Relaxed structures: R32 Ni3S2(21-31) on Fddd RuAl2(001)

2 cells of Ni3S2(21-31) on 4 of RuAl2(001), with [1-10-1] along [3-10]; the film is strained by +2.5% and +0.6% in the plane and −1.3% along its normal. The learned potential PET-MAD placed the film on the substrate, for up to three pairs of terminations. DFT then relaxed up to 6 Å on each side of the interface, with the rest of the substrate held and the rest of the film rigid, and the same atoms of each slab alone.

The interface (88 Al, 42 Ni, 44 Ru and 28 S atoms), relaxed in r2SCAN+rVV10:
202
Lattice="-0.1541 8.0941 0 -9.2459 0 0 0 0 50.4" pbc="T T F"
Al -5.76 0.654 7.609
Al -1.137 0.654 7.609
Al -5.881 3.387 7.606
Al -1.258 3.387 7.606
Al -8.149 4.701 7.609
Al -3.526 4.701 7.609
Al -8.269 7.434 7.606
Al -3.647 7.434 7.606
Ru -8.129 2.02 7.808
Ru -3.506 2.02 7.808
Ru -5.894 6.067 7.808
Ru -1.272 6.067 7.808
Al -6.986 1.321 9.875
Al -2.363 1.321 9.875
Al -9.282 2.719 9.874
Al -4.659 2.719 9.874
Al -4.752 5.368 9.875
Al -0.129 5.368 9.875
Al -7.048 6.766 9.874
Al -2.425 6.766 9.874
Ru -7.014 4.043 9.952
Ru -2.391 4.043 9.952
Ru -4.779 8.09 9.952
Ru -0.156 8.09 9.952
Al -4.68 1.334 12.08
Al -0.057 1.334 12.08
Al -6.956 2.709 12.08
Al -2.333 2.709 12.08
Ru -4.701 4.045 12.11
Ru -0.078 4.045 12.11
Al -7.069 5.381 12.08
Al -2.446 5.381 12.08
Al -9.344 6.756 12.08
Al -4.721 6.756 12.08
Ru -7.09 8.092 12.11
Ru -2.467 8.092 12.11
Al -8.074 0.692 14.271
Al -3.451 0.692 14.271
Ru -5.817 2.024 14.271
Ru -1.194 2.024 14.271
Al -8.183 3.356 14.271
Al -3.56 3.356 14.271
Al -5.84 4.739 14.271
Al -1.217 4.739 14.271
Ru -8.206 6.071 14.271
Ru -3.583 6.071 14.271
Al -5.949 7.403 14.271
Al -1.326 7.403 14.271
Al -5.763 0.692 16.464
Al -1.14 0.692 16.464
Ru -8.129 2.024 16.464
Ru -3.506 2.024 16.464
Al -5.872 3.356 16.464
Al -1.249 3.356 16.464
Al -8.151 4.739 16.464
Al -3.528 4.739 16.464
Ru -5.894 6.071 16.464
Ru -1.271 6.071 16.464
Al -8.26 7.403 16.464
Al -3.637 7.403 16.464
Ru -4.623 0 18.657
Ru 0 0 18.657
Al -6.989 1.332 18.657
Al -2.366 1.332 18.657
Al -9.269 2.715 18.657
Al -4.646 2.715 18.657
Ru -7.011 4.047 18.657
Ru -2.389 4.047 18.657
Al -4.754 5.379 18.657
Al -0.132 5.379 18.657
Al -7.034 6.762 18.657
Al -2.411 6.762 18.657
Ru -6.934 0 20.85
Ru -2.312 0 20.85
Al -4.677 1.332 20.85
Al -0.054 1.332 20.85
Al -6.957 2.715 20.85
Al -2.334 2.715 20.85
Ru -4.7 4.047 20.85
Ru -0.077 4.047 20.85
Al -7.066 5.379 20.85
Al -2.443 5.379 20.85
Al -9.345 6.762 20.85
Al -4.723 6.762 20.85
Al -8.074 0.692 23.043
Al -3.451 0.692 23.043
Ru -5.817 2.024 23.043
Ru -1.194 2.024 23.043
Al -8.183 3.356 23.043
Al -3.56 3.356 23.043
Al -5.84 4.739 23.043
Al -1.217 4.739 23.043
Ru -8.206 6.071 23.043
Ru -3.583 6.071 23.043
Al -5.949 7.403 23.043
Al -1.326 7.403 23.043
Al -5.764 0.683 25.242
Al -1.17 0.708 25.241
Ru -8.13 2.022 25.227
Al -5.851 3.339 25.24
Al -1.274 3.366 25.225
Al -8.143 4.736 25.21
Ru -5.887 6.066 25.231
Ru -1.285 6.075 25.236
Al -8.297 7.41 25.196
Al -3.643 7.406 25.247
Ru -3.515 2.022 25.255
Al -3.546 4.744 25.254
Al -7.036 6.81 27.323
Ru -0.007 0.02 27.406
Al -6.988 1.351 27.429
Al -9.277 2.714 27.38
Ru -7.011 4.036 27.394
Ru -2.412 4.032 27.447
Al -0.142 5.379 27.373
Ru -4.624 0.003 27.465
Al -2.371 1.347 27.476
Al -4.655 2.706 27.499
Al -4.753 5.396 27.484
Al -2.42 6.754 27.454
Al -7.011 5.424 29.419
Ru -0.098 4.102 29.521
Al -0.138 6.776 29.545
Al -0.14 1.379 29.589
Al -6.96 2.765 29.621
Ru -2.456 8.012 29.643
Ru -7.091 8.054 29.553
Ru -4.724 4.1 29.679
Al -2.442 5.332 29.699
Al -4.615 1.274 29.785
Al -2.469 2.744 29.753
Al -4.753 6.776 29.78
S -8.205 4.795 31.425
S -7.996 0.562 31.495
Ni -6.178 5.761 31.549
Ni -6.17 1.708 31.602
Ni -8.532 2.696 31.694
S -1.889 6.891 31.73
S -1.784 2.769 31.957
Ni -1.062 4.771 32.03
Ni -0.929 0.773 32.052
Ni -8.902 6.761 32.138
S -4.556 4.744 32.524
S -4.468 0.75 32.699
Ni -2.798 5.809 33.439
Ni -4.948 2.787 33.511
Ni -5.018 6.828 33.49
Ni -2.701 1.734 33.577
S -7.194 2.747 33.564
S -7.206 6.767 33.652
Ni -6.282 0.736 34.012
Ni -6.341 4.762 33.97
S -0.838 0.757 34.432
S -0.932 4.804 34.402
Ni -8.222 1.73 35.25
S -3.575 2.746 35.319
Ni -1.284 2.768 35.326
Ni -8.292 5.764 35.268
S -3.633 6.763 35.277
Ni -1.354 6.806 35.283
Ni -2.648 0.683 35.786
Ni -2.733 4.755 35.753
S -6.398 0.738 36.209
S -6.468 4.774 36.197
Ni -4.542 1.739 37.041
Ni -4.619 5.786 37.041
S -9.127 2.733 37.066
Ni -6.841 2.765 37.093
S -9.204 6.78 37.066
Ni -6.918 6.812 37.093
Ni -8.219 0.709 37.545
Ni -8.296 4.756 37.545
S -2.698 0.763 37.984
S -2.775 4.81 37.984
S -5.371 2.843 38.702
S -5.448 6.89 38.702
Ni -0.901 1.782 38.833
Ni -0.978 5.829 38.833
Ni -3.154 2.793 38.92
Ni -3.231 6.84 38.92
Ni -4.532 0.733 39.328
Ni -4.609 4.78 39.328
S -8.535 0.59 39.736
S -8.612 4.637 39.736
Ni -6.731 1.664 39.806
Ni -6.808 5.711 39.806
S -1.853 2.724 40.729
S -1.931 6.771 40.729
Ni -8.85 2.708 40.808
Ni -8.927 6.755 40.808
Ni -1.057 0.691 41.076
Ni -1.134 4.738 41.076
S -5.375 0.724 41.439
Ni -3.586 1.807 41.397
S -5.452 4.771 41.439
Ni -3.663 5.854 41.397
Ni -6.05 2.759 41.978
Ni -6.127 6.806 41.978
Ni -7.555 0.695 42.051
Ni -7.632 4.742 42.051
S -8.027 2.723 42.87
S -8.104 6.77 42.87

The strained slab of R32 Ni3S2(21-31) alone (42 Ni and 28 S atoms), relaxed in r2SCAN+rVV10:
70
Lattice="-0.1541 8.0941 0 -9.2459 0 0 0 0 25.6" pbc="T T F"
S -8.177 0.72 6.825
S -8.254 4.768 6.825
S -1.625 2.685 7.626
S -1.702 6.732 7.626
Ni -8.666 2.737 7.666
Ni -8.743 6.784 7.666
Ni -6.47 1.612 7.762
Ni -6.547 5.659 7.762
Ni -0.765 0.686 8.052
Ni -0.842 4.733 8.052
S -4.59 0.779 8.504
S -4.667 4.826 8.504
Ni -2.655 1.742 9.347
Ni -2.732 5.789 9.347
Ni -4.984 2.769 9.4
Ni -5.061 6.816 9.4
S -7.245 2.735 9.457
S -7.322 6.782 9.457
Ni -6.33 0.686 9.966
Ni -6.407 4.733 9.966
S -0.858 0.753 10.318
S -0.935 4.8 10.318
S -3.569 2.719 11.149
S -3.646 6.766 11.149
Ni -8.242 1.729 11.167
Ni -1.295 2.77 11.218
Ni -8.319 5.776 11.167
Ni -1.372 6.817 11.218
Ni -2.666 0.699 11.653
Ni -2.743 4.746 11.653
S -6.415 0.734 12.118
S -6.492 4.781 12.118
Ni -4.566 1.741 12.932
Ni -4.644 5.788 12.932
S -9.151 2.735 12.957
Ni -6.865 2.767 12.984
S -9.228 6.782 12.957
Ni -6.942 6.814 12.984
Ni -8.244 0.712 13.436
Ni -8.321 4.759 13.436
S -2.723 0.765 13.875
S -2.8 4.812 13.875
S -5.395 2.845 14.593
S -5.472 6.892 14.593
Ni -0.925 1.784 14.724
Ni -1.002 5.831 14.724
Ni -3.178 2.795 14.811
Ni -3.255 6.843 14.811
Ni -4.556 0.736 15.219
Ni -4.633 4.783 15.219
S -8.56 0.592 15.627
S -8.637 4.639 15.627
Ni -6.755 1.667 15.697
Ni -6.832 5.714 15.697
S -1.878 2.727 16.62
S -1.955 6.774 16.62
Ni -8.875 2.71 16.699
Ni -8.952 6.757 16.699
Ni -1.082 0.693 16.967
Ni -1.159 4.74 16.967
S -5.399 0.726 17.33
Ni -3.61 1.81 17.288
S -5.476 4.773 17.33
Ni -3.687 5.857 17.288
Ni -7.58 0.698 17.942
Ni -6.074 2.761 17.869
Ni -7.657 4.745 17.942
Ni -6.151 6.808 17.869
S -8.051 2.725 18.761
S -8.128 6.772 18.761
